Relaxed point defects in Cu2ZnSnS4 (I-42m)

Each is one defect in a periodic cell, named by the atoms that it adds and removes. Nearby atoms may have rearranged, and its site needn't be the most stable one. Unless it was free, the lattice is the bulk crystal's, which may come from another functional.

One interstitial H atom (Cu12HS24Sn6Zn6, charge +1), loosely relaxed in r2SCAN:
49
Lattice="2.702 -8.1061 -5.4275 2.702 8.1061 -5.4275 8.1061 -2.702 5.4275" pbc="T T T"
Cu 5.407 -2.706 -8.151
Cu 8.155 -0.049 -8.07
Cu 5.015 3.078 -7.724
S 3.998 -4.016 -6.904
S 6.782 -1.399 -6.86
S 3.956 1.349 -6.844
Sn 5.523 -5.302 -5.541
Zn 2.738 -2.667 -5.455
Zn 8.131 -2.684 -5.427
Sn 5.428 0.017 -5.407
Sn 10.796 -0.018 -5.433
Sn 5.404 5.427 -5.381
S 4.191 -6.973 -4.162
S 6.823 -3.998 -3.968
S 12.202 -4.02 -3.989
S 4.031 -1.394 -3.993
S 9.417 -1.387 -3.974
S 6.82 1.402 -3.975
S 4.015 4.004 -3.979
H 3.368 -6.032 -3.543
Cu 8.119 -5.406 -2.726
Cu 5.416 -2.7 -2.728
Cu 10.787 -2.731 -2.746
Cu 2.714 -0.013 -2.734
Cu 8.104 -0.004 -2.705
Cu 5.412 2.696 -2.719
Cu 10.818 2.67 -2.711
Cu 8.112 5.376 -2.717
S 9.486 -9.497 -1.458
S 1.335 -1.339 -1.466
S 4.114 1.282 -1.467
S 6.729 -6.705 -1.439
S 4.11 -4.056 -1.407
S 9.495 -4.099 -1.448
S 6.722 -1.328 -1.444
S 9.489 1.308 -1.437
S 6.709 4.091 -1.441
Zn 10.723 5.298 -0.11
Zn 5.426 -5.409 0.015
Sn 8.116 -2.707 0.003
Zn 5.439 -0.009 -0.003
Zn 10.771 0.007 0.028
Sn 8.097 2.699 -0.007
S 9.508 -6.695 1.391
S 6.734 -4.104 1.448
S 6.72 1.306 1.441
S 4.125 -1.305 1.455
S 9.497 -1.322 1.46
Cu 8.096 -0.014 2.699

One interstitial H atom (Cu12HS24Sn6Zn6, charge -1), loosely relaxed in r2SCAN:
49
Lattice="2.702 -8.1061 -5.4275 2.702 8.1061 -5.4275 8.1061 -2.702 5.4275" pbc="T T T"
Cu 5.434 -2.765 -8.196
Cu 5.378 2.617 -8.199
Cu 8.099 0.034 -8.068
S 4.034 -4.033 -6.869
S 6.796 -1.421 -6.916
S 3.991 1.333 -6.914
Zn 8.111 -2.732 -5.484
Sn 5.395 -0.03 -5.462
Sn 5.427 -5.437 -5.443
Zn 2.716 -2.729 -5.436
S 3.949 3.923 -4.066
S 4.063 -6.851 -4.003
S 6.816 -4.028 -4.016
S 12.258 -4.009 -3.999
S 4.017 -1.42 -4
S 9.417 -1.437 -4.027
S 6.789 1.359 -4.022
H 8.088 -8.183 -2.894
Cu 10.801 -2.761 -2.753
Cu 8.075 -0.059 -2.772
Cu 10.772 2.632 -2.791
Cu 5.369 2.677 -2.796
Cu 8.125 -5.416 -2.733
Cu 5.356 -2.779 -2.715
Cu 2.656 -0.076 -2.714
Cu 8.206 5.34 -2.641
S 4.024 -4.179 -1.516
S 1.255 -1.412 -1.512
S 6.694 -1.365 -1.483
S 4.079 1.27 -1.483
S 9.467 1.258 -1.509
S 6.707 4.063 -1.513
S 9.601 -9.521 -1.363
S 6.729 -6.656 -1.368
S 9.499 -4.113 -1.44
Zn 5.501 0.078 -0.079
Sn 8.204 2.764 -0.081
Sn 8.127 -8.124 -0.002
Zn 5.319 -5.35 -0.046
Sn 8.08 -2.732 -0.006
Zn 0.131 -0.082 -0.032
Zn 10.791 -0.034 -0.047
Sn 2.83 -2.605 0.112
S 9.514 -6.748 1.426
S 6.678 -4.12 1.411
S 9.487 -1.349 1.408
S 6.835 1.404 1.373
S 4.554 -0.902 1.809
Cu 8.128 -0.008 2.696

One interstitial H atom (Cu12HS24Sn6Zn6, atomic moments summing to 0.8 μB), loosely relaxed in r2SCAN:
49
Lattice="2.702 -8.1061 -5.4275 2.702 8.1061 -5.4275 8.1061 -2.702 5.4275" pbc="T T T"
Cu 5.41 -2.681 -8.17
Cu 8.18 -0.079 -8.024
Cu 5.019 3.08 -7.711
S 3.9 -3.914 -7.021
S 6.79 -1.425 -6.835
S 3.963 1.351 -6.823
Sn 5.484 -5.264 -5.537
Zn 2.762 -2.669 -5.479
Zn 8.144 -2.685 -5.393
Sn 5.435 -0.002 -5.399
Sn 5.401 5.429 -5.385
S 4.12 -7.111 -4.085
S 12.177 -4.015 -4.018
S 4.03 -1.407 -3.996
S 9.447 -1.359 -3.972
S 6.833 1.408 -3.993
S 4.016 4.01 -3.974
S 6.921 -3.925 -3.9
H 3.319 -6.135 -3.519
Cu 8.143 -5.403 -2.715
Cu 5.428 -2.695 -2.735
Cu 10.793 -2.726 -2.738
Cu 2.712 -0.015 -2.734
Cu 8.105 -0.002 -2.705
Cu 5.416 2.697 -2.718
Cu 10.818 2.662 -2.714
Cu 8.119 5.372 -2.723
S 9.489 -9.496 -1.468
S 1.33 -1.343 -1.473
S 4.148 1.244 -1.515
S 6.75 -6.704 -1.442
S 9.507 -4.084 -1.429
S 4.12 -4.046 -1.412
S 6.72 -1.309 -1.434
S 9.488 1.31 -1.425
S 6.711 4.097 -1.443
Zn 10.725 5.305 -0.101
Sn 8.123 -8.11 -0.005
Zn 5.438 -5.406 0.002
Sn 8.117 -2.694 -0.011
Zn 5.393 0.001 -0.04
Zn 10.768 0.004 0.046
Sn 8.069 2.688 0
S 9.532 -6.686 1.396
S 6.741 -4.103 1.439
S 6.676 1.293 1.412
S 4.126 -1.315 1.455
S 9.49 -1.323 1.468
Cu 8.072 -0.009 2.672

One interstitial Na atom (Cu12NaS24Sn6Zn6, charge +1), loosely relaxed in r2SCAN:
49
Lattice="2.702 -8.1061 -5.4275 2.702 8.1061 -5.4275 8.1061 -2.702 5.4275" pbc="T T T"
Zn 5.405 -0.012 -10.819
Cu 5.542 -2.625 -7.94
S 4.068 1.328 -6.967
S 4.006 -4.013 -6.786
S 6.85 -1.275 -6.82
Zn 2.828 2.578 -5.585
Sn 5.436 -5.423 -5.386
Zn 8.054 -2.624 -5.363
Sn 5.39 0.023 -5.375
Sn 10.773 0.034 -5.387
S 4.007 -6.782 -3.982
S 12.166 -4.06 -4.015
S 6.805 -4.007 -3.959
S 4.012 -1.392 -3.958
S 6.801 1.415 -3.965
S 4.01 4.022 -4.034
S 9.41 -1.378 -3.936
Cu 5.349 2.685 -2.754
Cu 5.436 -8.04 -2.727
Cu 2.72 -5.367 -2.738
Cu 8.136 -5.413 -2.716
Cu 10.795 -2.758 -2.747
Cu 5.403 -2.708 -2.696
Cu 2.71 -0.011 -2.687
Cu 8.101 0.02 -2.682
Cu 10.77 2.7 -2.684
S 6.543 4.231 -1.557
S 9.383 -9.582 -1.364
S 6.719 -6.678 -1.428
S 4.079 -4.081 -1.437
S 9.492 -4.088 -1.427
S 1.279 -1.295 -1.446
S 6.701 -1.303 -1.441
S 4.089 1.318 -1.443
S 9.435 1.358 -1.404
Sn 7.912 2.888 -0.163
Zn 5.39 -5.381 0.002
Zn 10.767 -5.368 0.048
Sn 2.704 -2.652 -0.028
Sn 8.068 -2.707 -0.001
Zn 5.426 0.03 -0.004
S 4.078 -1.252 1.415
S 9.521 -1.339 1.427
Na 9.465 1.305 1.432
S 6.746 1.352 1.412
S 9.477 -6.694 1.472
S 6.696 -4.087 1.458
Cu 5.356 -2.677 2.631
Cu 8.088 -0.211 2.971

One interstitial Na atom (Cu12NaS24Sn6Zn6, charge -1), loosely relaxed in r2SCAN:
49
Lattice="2.702 -8.1061 -5.4275 2.702 8.1061 -5.4275 8.1061 -2.702 5.4275" pbc="T T T"
Zn 5.393 -0.064 -10.746
Cu 5.491 -2.573 -8.01
S 4.099 1.296 -6.963
S 4.036 -4.02 -6.831
S 6.838 -1.301 -6.785
Zn 2.854 2.534 -5.601
Sn 5.441 -5.405 -5.392
Zn 2.714 -2.681 -5.415
Sn 5.417 0.024 -5.383
Sn 10.791 -0.008 -5.367
Sn 5.384 5.434 -5.399
Zn 8.06 -2.636 -5.314
Zn 8.099 2.709 -5.348
S 3.947 3.983 -4.062
S 4.046 -6.783 -3.974
S 12.205 -4.046 -3.98
S 4.016 -1.391 -3.954
S 6.796 -4.013 -3.919
S 9.421 -1.409 -3.922
S 6.792 1.413 -3.905
Cu 5.439 -8.075 -2.697
Cu 2.743 -5.382 -2.721
Cu 8.113 -5.432 -2.674
Cu 10.798 -2.797 -2.74
Cu 5.388 -2.707 -2.662
Cu 2.72 0.004 -2.677
Cu 8.114 0.013 -2.658
Cu 5.361 2.729 -2.709
Cu 10.829 2.686 -2.677
S 6.245 4.581 -1.769
S 9.677 1.145 -1.486
S 6.702 -6.703 -1.361
S 4.083 -4.094 -1.379
S 9.482 -4.092 -1.407
S 1.308 -1.293 -1.426
S 6.708 -1.31 -1.425
S 4.107 1.33 -1.436
S 9.444 -9.586 -1.329
Sn 7.774 2.923 -0.531
Sn 8.085 -2.698 0.031
Zn 5.463 0.063 0.034
Na 9.339 1.417 1.233
S 9.535 -6.706 1.437
S 4.091 -1.228 1.372
S 6.717 -4.085 1.515
S 9.522 -1.323 1.457
S 6.683 1.26 1.535
Cu 5.386 -2.654 2.681
Cu 7.997 -0.129 2.876

One interstitial Na atom (Cu12NaS24Sn6Zn6, atomic moments summing to 0.7 μB), loosely relaxed in r2SCAN:
49
Lattice="2.702 -8.1061 -5.4275 2.702 8.1061 -5.4275 8.1061 -2.702 5.4275" pbc="T T T"
Zn 5.408 -0.04 -10.782
Cu 5.514 -2.589 -7.959
S 4.084 1.312 -6.961
S 4.016 -4.021 -6.806
S 6.842 -1.272 -6.799
Zn 2.822 2.568 -5.613
Sn 5.443 -5.409 -5.391
Zn 8.051 -2.622 -5.355
Sn 5.4 0.031 -5.372
Sn 10.781 0.008 -5.376
Zn 8.103 2.715 -5.387
S 3.975 4 -4.054
S 4.032 -6.778 -3.984
S 12.23 -4.041 -3.96
S 4.017 -1.392 -3.961
S 6.807 -4.008 -3.945
S 9.417 -1.4 -3.933
S 6.8 1.409 -3.937
Cu 5.44 -8.053 -2.714
Cu 2.734 -5.379 -2.73
Cu 8.13 -5.424 -2.702
Cu 10.801 -2.779 -2.745
Cu 5.397 -2.712 -2.683
Cu 2.714 -0.001 -2.69
Cu 8.11 0.005 -2.675
Cu 5.348 2.7 -2.747
Cu 10.8 2.684 -2.679
S 6.399 4.395 -1.671
S 6.715 -6.691 -1.396
S 4.087 -4.093 -1.41
S 9.486 -4.087 -1.419
S 1.294 -1.293 -1.442
S 6.704 -1.313 -1.434
S 4.098 1.322 -1.443
S 9.539 1.257 -1.443
S 9.416 -9.592 -1.342
Sn 7.85 2.931 -0.269
Zn 10.786 -5.375 0.029
Sn 2.689 -2.667 -0.007
Sn 8.084 -2.699 0.012
Zn 5.438 0.039 0.01
S 9.522 -1.329 1.437
S 4.075 -1.244 1.393
Na 9.413 1.361 1.353
S 9.505 -6.704 1.454
S 6.713 -4.086 1.485
S 6.702 1.267 1.496
Cu 5.376 -2.657 2.642
Cu 7.991 -0.141 2.901

One interstitial C atom (CCu12S24Sn6Zn6, charge +2), loosely relaxed in r2SCAN:
49
Lattice="2.702 -8.1061 -5.4275 2.702 8.1061 -5.4275 8.1061 -2.702 5.4275" pbc="T T T"
Cu 5.39 -2.596 -8.231
Cu 8.289 -0.263 -7.932
S 3.976 -3.872 -6.945
S 4.025 1.442 -6.859
S 6.746 -1.446 -6.775
Sn 5.507 -5.054 -5.515
Sn 5.388 5.371 -5.456
Zn 8.206 -2.657 -5.371
Sn 5.405 0.056 -5.37
C 4.13 -5.958 -4.115
S 12.083 -4 -4.017
S 3.993 -1.328 -3.966
S 6.793 1.457 -3.954
S 3.984 4.047 -3.99
S 6.876 -3.883 -3.917
S 9.434 -1.312 -3.947
S 3.876 -7.483 -3.745
Cu 2.814 -5.508 -2.783
Cu 8.1 -5.365 -2.692
Cu 5.391 -2.634 -2.711
Cu 10.781 -2.648 -2.678
Cu 8.075 0.039 -2.695
Cu 2.699 0.089 -2.703
Cu 5.369 2.743 -2.699
S 9.516 -9.453 -1.492
S 4.136 -4.089 -1.463
S 1.35 -1.33 -1.519
S 9.481 1.349 -1.452
S 6.74 -6.72 -1.434
S 9.462 -4.029 -1.426
S 6.682 -1.249 -1.427
S 4.017 1.413 -1.395
S 6.708 4.128 -1.445
Zn 10.522 5.09 -0.301
Sn 8.141 -8.099 0.014
Zn 5.423 -5.398 0.015
Zn 10.802 -5.303 -0.012
Sn 8.082 -2.629 0.004
Zn 5.369 0.072 -0.015
Zn 10.775 0.05 -0.008
Sn 8.016 2.654 -0.018
S 9.571 -6.719 1.434
S 6.736 -4.088 1.431
S 4.115 -1.341 1.384
S 9.5 -1.259 1.438
S 6.655 1.321 1.464
Cu 8.124 -5.437 2.668
Cu 5.422 -2.693 2.703
Cu 8.134 0.067 2.69

One interstitial C atom (CCu12S24Sn6Zn6), loosely relaxed in r2SCAN:
49
Lattice="2.702 -8.1061 -5.4275 2.702 8.1061 -5.4275 8.1061 -2.702 5.4275" pbc="T T T"
Cu 5.349 -2.697 -8.195
S 3.938 1.449 -6.951
S 3.938 -3.92 -6.872
S 6.709 -1.34 -6.929
Sn 5.371 -5.357 -5.486
Zn 8.031 -2.643 -5.489
Sn 5.338 0.092 -5.505
Sn 5.368 5.277 -5.352
S 3.989 -6.777 -4.054
S 12.17 -3.983 -4.053
S 3.971 -1.357 -4.075
S 9.365 -1.363 -4.052
S 6.762 1.444 -4.071
S 6.747 -3.97 -4.036
S 3.889 3.925 -4.003
S 1.702 1.385 -2.963
Cu 5.356 -8.098 -2.766
Cu 2.676 -5.39 -2.784
Cu 8.056 -5.355 -2.755
Cu 5.325 -2.686 -2.762
Cu 10.776 -2.676 -2.799
Cu 8.047 0.037 -2.801
Cu 5.37 2.697 -2.764
Cu 3.065 -0.335 -2.318
S 9.414 1.439 -1.62
S 9.475 -9.455 -1.488
S 6.683 -6.702 -1.511
S 4.055 -4.092 -1.481
S 9.427 -4.016 -1.509
S 6.643 -1.271 -1.543
S 6.646 4.133 -1.487
S 1.318 -1.445 -1.374
S 4.24 1.331 -1.31
Zn 10.594 0.056 -0.161
Sn 8.065 -8.075 -0.052
Zn 5.419 -5.36 -0.062
Zn 10.696 -5.317 -0.062
Sn 8.089 -2.549 -0.054
Sn 8.075 2.754 -0.089
Zn 5.435 -0.09 0.054
C 9.313 -1.038 0.91
S 9.475 -6.689 1.38
S 6.715 -4.034 1.363
S 6.698 1.352 1.408
S 4.051 -1.348 1.453
Cu 8.11 0.04 2.484
Cu 8.111 -5.345 2.601
Cu 5.41 -2.71 2.704
Zn 8.1 -2.692 5.36

One interstitial C atom (CCu12S24Sn6Zn6, charge -2), loosely relaxed in r2SCAN:
49
Lattice="2.702 -8.1061 -5.4275 2.702 8.1061 -5.4275 8.1061 -2.702 5.4275" pbc="T T T"
Cu 5.596 -2.748 -8.125
S 4.036 1.288 -6.927
S 4.363 -4.203 -6.837
S 6.899 -1.415 -6.813
Zn 2.845 -2.9 -5.686
Zn 8.224 -2.718 -5.354
Sn 5.437 -0.042 -5.437
Sn 5.306 5.395 -5.438
Sn 5.806 -5.474 -5.34
Zn 7.999 2.788 -5.256
S 3.898 -1.422 -4.155
S 12.626 -3.913 -4.092
S 8.455 -6.769 -3.963
S 4.136 -6.714 -4.019
S 4.054 3.879 -4.023
S 6.749 -3.749 -3.867
S 9.558 -1.425 -3.936
S 6.789 1.307 -3.923
C 10.121 -6.268 -3.57
Cu 10.964 -2.914 -2.852
Cu 2.599 -0.005 -2.901
Cu 5.403 -8.104 -2.723
Cu 2.708 -5.414 -2.73
Cu 5.238 -2.541 -2.673
Cu 8.17 -0.065 -2.678
Cu 5.439 2.65 -2.637
Cu 8.087 5.47 -2.642
Cu 7.652 -5.109 -2.298
S 9.91 -4.902 -2.291
S 1.325 -1.321 -1.552
S 4.081 1.138 -1.588
S 9.548 -9.345 -1.534
S 4.039 -4.077 -1.42
S 6.772 -1.383 -1.438
S 9.556 1.308 -1.449
S 6.77 4.039 -1.361
S 6.532 -6.711 -1.243
Sn 8.283 -3.047 -0.217
Zn 0.176 0.189 -0.169
Zn 5.386 -0.205 -0.145
Sn 8.136 -8.08 -0.013
Zn 10.787 -0.108 -0.035
Sn 8.335 2.745 0.132
S 9.402 -1.314 1.329
S 9.572 -6.677 1.369
S 4.01 -1.378 1.419
S 6.64 -4.033 1.492
Cu 8.31 0.222 2.53
Cu 8.085 -5.396 2.598

One interstitial C atom (CCu12S24Sn6Zn6, charge -1, atomic moments summing to 0.7 μB), loosely relaxed in r2SCAN:
49
Lattice="2.702 -8.1061 -5.4275 2.702 8.1061 -5.4275 8.1061 -2.702 5.4275" pbc="T T T"
Cu 5.563 -2.746 -8.15
Cu 8.098 -0.031 -8.153
Cu 5.389 2.697 -8.146
S 4.221 -4.125 -6.89
S 4.02 1.307 -6.902
S 6.871 -1.434 -6.818
Sn 5.35 5.388 -5.463
Sn 5.579 -5.456 -5.418
Zn 8.228 -2.719 -5.386
Sn 5.445 -0.026 -5.431
Zn 8.033 2.779 -5.266
S 12.601 -3.898 -4.075
S 3.933 -1.411 -4.119
S 4.102 -6.738 -3.992
S 6.772 -3.911 -3.98
S 4.07 3.914 -4.017
S 9.525 -1.425 -3.937
S 6.799 1.325 -3.921
S 8.729 -7.047 -3.779
C 10.191 -6.109 -3.593
Cu 2.643 0.054 -2.883
Cu 10.962 -2.855 -2.845
Cu 5.313 -2.636 -2.725
Cu 8.162 -0.059 -2.678
Cu 5.46 2.675 -2.656
Cu 7.643 -5.257 -2.425
S 9.874 -4.826 -2.306
S 1.359 -1.314 -1.553
S 9.529 -9.432 -1.459
S 6.771 -1.408 -1.47
S 4.105 1.226 -1.513
S 4.07 -4.099 -1.435
S 9.554 1.312 -1.449
S 6.804 4.042 -1.369
S 6.53 -6.758 -1.252
Zn 10.869 -5.491 -0.215
Sn 8.34 -2.987 -0.185
Zn 5.392 -0.205 -0.171
Zn 0.198 0.138 -0.146
Sn 8.13 -8.092 0.016
Zn 10.791 -0.08 -0.005
Sn 8.387 2.803 0.074
S 9.558 -6.674 1.376
S 4.036 -1.367 1.417
S 9.388 -1.242 1.387
S 6.679 -4.03 1.466
Cu 8.093 -5.385 2.614
Cu 8.065 0.206 2.602
Cu 5.399 -2.66 2.745

One interstitial C atom (CCu12S24Sn6Zn6, charge +1, atomic moments summing to 0.7 μB), loosely relaxed in r2SCAN:
49
Lattice="2.702 -8.1061 -5.4275 2.702 8.1061 -5.4275 8.1061 -2.702 5.4275" pbc="T T T"
Cu 5.385 -2.645 -8.199
Cu 8.288 -0.24 -7.902
S 3.981 -3.91 -6.906
S 4.088 1.468 -6.91
S 6.765 -1.477 -6.763
Sn 5.405 -5.182 -5.418
Zn 8.184 -2.705 -5.366
Sn 5.413 0.06 -5.42
C 4.013 -6.068 -4.014
S 12.084 -4.048 -4.022
S 4.004 -1.32 -3.995
S 9.443 -1.344 -3.961
S 6.789 1.453 -3.972
S 3.994 4.045 -3.995
S 6.839 -3.92 -3.923
S 3.891 -7.665 -3.836
Cu 2.831 -5.189 -2.812
Cu 8.101 -5.36 -2.689
Cu 5.417 -2.598 -2.724
Cu 10.839 -2.636 -2.685
Cu 8.101 0.045 -2.741
Cu 2.714 0.089 -2.731
Cu 5.357 2.727 -2.698
S 9.514 -9.452 -1.476
S 9.474 -4.007 -1.453
S 1.349 -1.328 -1.542
S 9.487 1.336 -1.452
S 6.735 -6.703 -1.42
S 4.153 -3.99 -1.405
S 6.706 -1.223 -1.44
S 4.015 1.396 -1.384
S 6.711 4.099 -1.443
Zn 10.535 5.091 -0.289
Sn 8.132 -8.102 0.016
Zn 5.412 -5.379 0.016
Zn 10.803 -5.292 -0.04
Sn 2.683 -2.671 0.011
Sn 8.092 -2.62 -0.005
Zn 10.825 0.023 -0.04
Zn 5.363 0.062 -0.015
Sn 8.018 2.632 -0.015
S 9.496 -6.631 1.397
S 6.728 -4.063 1.424
S 4.146 -1.329 1.429
S 9.51 -1.25 1.424
S 6.652 1.308 1.473
Cu 8.079 -5.396 2.691
Cu 5.428 -2.706 2.727
Cu 8.136 0.053 2.692

One interstitial Ni atom (Cu12NiS24Sn6Zn6, charge +2, atomic moments summing to 1.9 μB), loosely relaxed in r2SCAN:
49
Lattice="2.702 -8.1061 -5.4275 2.702 8.1061 -5.4275 8.1061 -2.702 5.4275" pbc="T T T"
Cu 5.337 -2.676 -8.12
Cu 8.104 -0.007 -8.105
Cu 5.407 2.668 -8.109
S 4 1.359 -6.856
S 4.018 -4.005 -6.796
S 6.782 -1.403 -6.85
Sn 5.468 -5.411 -5.363
Zn 8.113 -2.708 -5.421
Sn 5.409 -0.004 -5.401
Sn 10.81 -0.004 -5.402
Zn 2.7 2.692 -5.422
Sn 5.378 5.396 -5.416
Zn 2.717 -2.697 -5.309
S 4.028 -6.795 -3.96
S 12.274 -3.947 -4.02
S 9.444 -1.434 -3.98
S 6.803 1.392 -3.978
S 3.967 4.025 -3.981
S 6.849 -4.013 -3.936
S 4.037 -1.385 -3.931
Ni 10.813 -5.402 -3.116
Cu 8.114 -0.039 -2.755
Cu 5.377 2.708 -2.758
Cu 8.176 -5.433 -2.669
Cu 10.833 -2.793 -2.693
Cu 5.415 -2.739 -2.688
Cu 2.695 0.009 -2.705
Cu 10.805 2.697 -2.718
S 9.493 -9.466 -1.455
S 1.309 -1.316 -1.455
S 6.723 -1.316 -1.455
S 4.086 1.335 -1.458
S 9.507 1.267 -1.49
S 6.684 4.115 -1.505
S 6.726 -6.722 -1.419
S 4.074 -4.093 -1.425
S 9.507 -4.098 -1.362
Sn 8.107 2.713 -0.178
Zn 5.313 -0.076 -0.091
Zn 0.096 0.102 -0.086
Zn 5.403 -5.396 0.005
Sn 8.076 -2.653 0.061
S 4.077 -1.3 1.444
S 6.654 1.259 1.41
S 9.502 -6.737 1.486
S 6.706 -4.095 1.46
S 9.497 -1.278 1.481
Cu 5.408 -2.672 2.695
Cu 8.097 0.092 2.728

One interstitial Ni atom (Cu12NiS24Sn6Zn6, charge +4), loosely relaxed in r2SCAN:
49
Lattice="2.702 -8.1061 -5.4275 2.702 8.1061 -5.4275 8.1061 -2.702 5.4275" pbc="T T T"
Cu 5.423 -2.693 -8.16
Cu 5.397 2.687 -8.152
Cu 8.092 0.021 -8.114
S 6.803 -1.404 -6.883
S 4.019 1.369 -6.893
S 4.057 -3.977 -6.849
Zn 2.751 2.711 -5.466
Sn 5.403 -5.39 -5.385
Zn 8.116 -2.698 -5.433
Sn 5.4 -0.008 -5.445
Sn 10.764 0.053 -5.389
Zn 8.076 2.711 -5.438
Zn 2.743 8.016 -5.398
S 3.995 -6.812 -3.991
S 6.813 -3.999 -3.972
S 12.173 -4.035 -3.968
S 4.004 -1.395 -4.003
S 9.421 -1.408 -3.991
S 6.794 1.386 -3.996
S 4.025 4.028 -3.998
Cu 8.122 0 -2.758
Cu 5.408 2.713 -2.765
Cu 8.086 -5.384 -2.679
Cu 5.4 -2.695 -2.737
Cu 10.799 -2.717 -2.705
Cu 2.692 -0.007 -2.742
Cu 8.1 5.256 -2.606
S 4.102 -4.104 -1.482
S 1.32 -1.321 -1.463
S 6.728 -1.305 -1.512
S 9.517 1.288 -1.47
S 4.036 1.37 -1.501
S 9.469 -9.475 -1.431
S 6.686 -6.698 -1.441
S 9.465 -4.063 -1.437
S 6.699 4.01 -1.399
Zn 5.337 0.044 -0.229
Zn 10.779 -5.366 -0.013
Sn 2.73 -2.718 -0.042
Sn 8.08 -2.665 0.02
Sn 8.147 2.62 0.001
S 9.518 -6.711 1.436
S 6.706 -4.124 1.444
S 9.54 -1.282 1.425
S 4.1 -1.277 1.51
S 6.666 1.292 1.528
Ni 6.212 -0.825 1.855
Cu 8.118 -5.414 2.701
Cu 8.246 0.001 2.81

One interstitial Ni atom (Cu12NiS24Sn6Zn6), relaxed in r2SCAN:
49
Lattice="2.702 -8.1061 -5.4275 2.702 8.1061 -5.4275 8.1061 -2.702 5.4275" pbc="T T T"
Cu 5.396 -2.695 -8.15
Cu 8.097 -0.008 -8.112
Cu 5.4 2.669 -8.117
S 3.999 -3.974 -6.849
S 6.794 -1.398 -6.84
S 3.998 1.373 -6.841
Sn 5.427 -5.37 -5.391
Zn 2.709 -2.697 -5.352
Zn 8.124 -2.711 -5.422
Sn 5.407 0.001 -5.407
Sn 10.814 0.006 -5.407
Sn 5.387 5.4 -5.415
S 4.033 -6.79 -3.965
S 12.305 -3.923 -3.984
S 9.433 -1.419 -3.978
S 6.807 1.395 -3.974
S 3.996 4.001 -3.983
S 6.835 -3.99 -3.942
S 4.023 -1.388 -3.945
Ni 10.82 -5.401 -3.136
Cu 8.116 -5.429 -2.712
Cu 10.818 -2.754 -2.708
Cu 5.403 -2.724 -2.687
Cu 2.699 0.011 -2.7
Cu 8.104 -0.035 -2.74
Cu 5.392 2.693 -2.73
Cu 10.806 2.695 -2.718
S 9.49 1.289 -1.481
S 6.701 4.106 -1.49
S 9.489 -9.479 -1.44
S 6.71 -6.725 -1.414
S 4.074 -4.099 -1.425
S 9.519 -4.132 -1.422
S 1.311 -1.321 -1.45
S 6.723 -1.326 -1.439
S 4.083 1.333 -1.438
Zn 5.341 -0.058 -0.056
Zn 0.071 0.078 -0.053
Sn 8.109 2.713 -0.098
Zn 5.409 -5.392 0.009
Sn 8.124 -2.695 0.029
Zn 10.789 0.006 0.004
S 4.074 -1.308 1.449
S 6.629 1.23 1.444
S 9.51 -6.727 1.476
S 6.707 -4.094 1.458
S 9.506 -1.28 1.48
Cu 5.412 -2.682 2.699
Cu 8.104 0.043 2.721

One interstitial Ni atom (Cu12NiS24Sn6Zn6, charge +1, atomic moments summing to 1 μB), loosely relaxed in r2SCAN:
49
Lattice="2.702 -8.1061 -5.4275 2.702 8.1061 -5.4275 8.1061 -2.702 5.4275" pbc="T T T"
Cu 5.326 -2.682 -8.137
Cu 8.101 -0.011 -8.105
Cu 5.396 2.663 -8.109
S 6.777 -1.4 -6.851
S 3.994 1.354 -6.854
S 4.02 -4.001 -6.785
Sn 5.468 -5.412 -5.359
Zn 8.11 -2.703 -5.426
Sn 5.403 -0.001 -5.405
Sn 10.814 0.004 -5.403
Sn 5.389 5.395 -5.417
Zn 2.714 -2.693 -5.308
S 4.034 -6.788 -3.956
S 12.282 -3.932 -4.023
S 9.441 -1.432 -3.986
S 6.805 1.392 -3.984
S 3.97 4.021 -3.985
S 6.849 -4.006 -3.935
S 4.035 -1.381 -3.929
Ni 10.813 -5.408 -3.13
Cu 8.114 -0.038 -2.762
Cu 5.387 2.71 -2.759
Cu 8.186 -5.43 -2.68
Cu 10.818 -2.802 -2.704
Cu 5.409 -2.735 -2.686
Cu 2.696 0.013 -2.699
Cu 10.808 2.693 -2.717
S 6.723 -1.316 -1.45
S 4.091 1.337 -1.452
S 9.499 1.273 -1.489
S 6.688 4.119 -1.501
S 9.492 -9.47 -1.45
S 6.724 -6.724 -1.422
S 4.072 -4.103 -1.426
S 9.501 -4.096 -1.351
S 1.313 -1.323 -1.45
Sn 8.11 2.717 -0.167
Zn 5.312 -0.081 -0.083
Zn 0.105 0.108 -0.081
Zn 5.408 -5.395 0
Zn 10.803 -0.008 -0.003
Sn 8.074 -2.653 0.063
S 4.073 -1.309 1.448
S 6.646 1.245 1.415
S 9.506 -6.735 1.485
S 6.71 -4.101 1.458
S 9.5 -1.274 1.481
Cu 5.415 -2.677 2.694
Cu 8.104 0.092 2.731

One interstitial Ni atom (Cu12NiS24Sn6Zn6, charge +3, atomic moments summing to 1 μB), loosely relaxed in r2SCAN:
49
Lattice="2.702 -8.1061 -5.4275 2.702 8.1061 -5.4275 8.1061 -2.702 5.4275" pbc="T T T"
Cu 5.415 -2.678 -8.151
S 4.03 -4.021 -6.89
S 6.775 -1.357 -6.874
S 4.035 1.419 -6.875
Zn 2.727 -8.066 -5.437
Sn 5.413 -5.389 -5.434
Zn 2.748 -2.739 -5.426
Zn 8.078 -2.647 -5.44
Sn 5.396 0.012 -5.42
Zn 2.803 2.706 -5.411
Zn 8.077 2.661 -5.444
Sn 5.399 5.404 -5.429
S 4.032 -6.782 -3.984
S 6.851 -4.022 -3.997
S 12.246 -3.949 -3.95
S 4.011 -1.392 -3.977
S 9.427 -1.393 -3.985
S 6.783 1.39 -3.969
S 4.012 4.025 -3.969
Cu 5.405 -2.741 -2.775
Cu 8.099 -0.016 -2.76
Cu 5.394 -8.099 -2.726
Cu 2.743 -5.393 -2.726
Cu 8.096 -5.418 -2.697
Cu 10.826 -2.666 -2.707
Cu 2.693 -0.068 -2.681
Cu 5.397 2.705 -2.727
S 9.563 -4.149 -1.487
S 4.054 1.316 -1.482
S 6.658 4.166 -1.504
S 9.491 -9.498 -1.45
S 6.72 -6.731 -1.446
S 4.121 -4.075 -1.436
S 6.746 -1.352 -1.375
S 1.268 -1.341 -1.435
S 9.423 1.35 -1.383
Sn 8.113 -8.106 0
Sn 8.093 -2.936 -0.009
Ni 8.16 -0.068 0.035
Zn 5.273 0.006 -0.034
Sn 8.084 2.938 -0.006
S 6.752 1.319 1.327
S 9.46 -1.386 1.423
S 9.515 -6.73 1.453
S 6.655 -4.164 1.491
S 4.076 -1.295 1.451
Cu 8.124 -5.44 2.683
Cu 5.401 -2.679 2.68
Cu 8.096 0.008 2.733
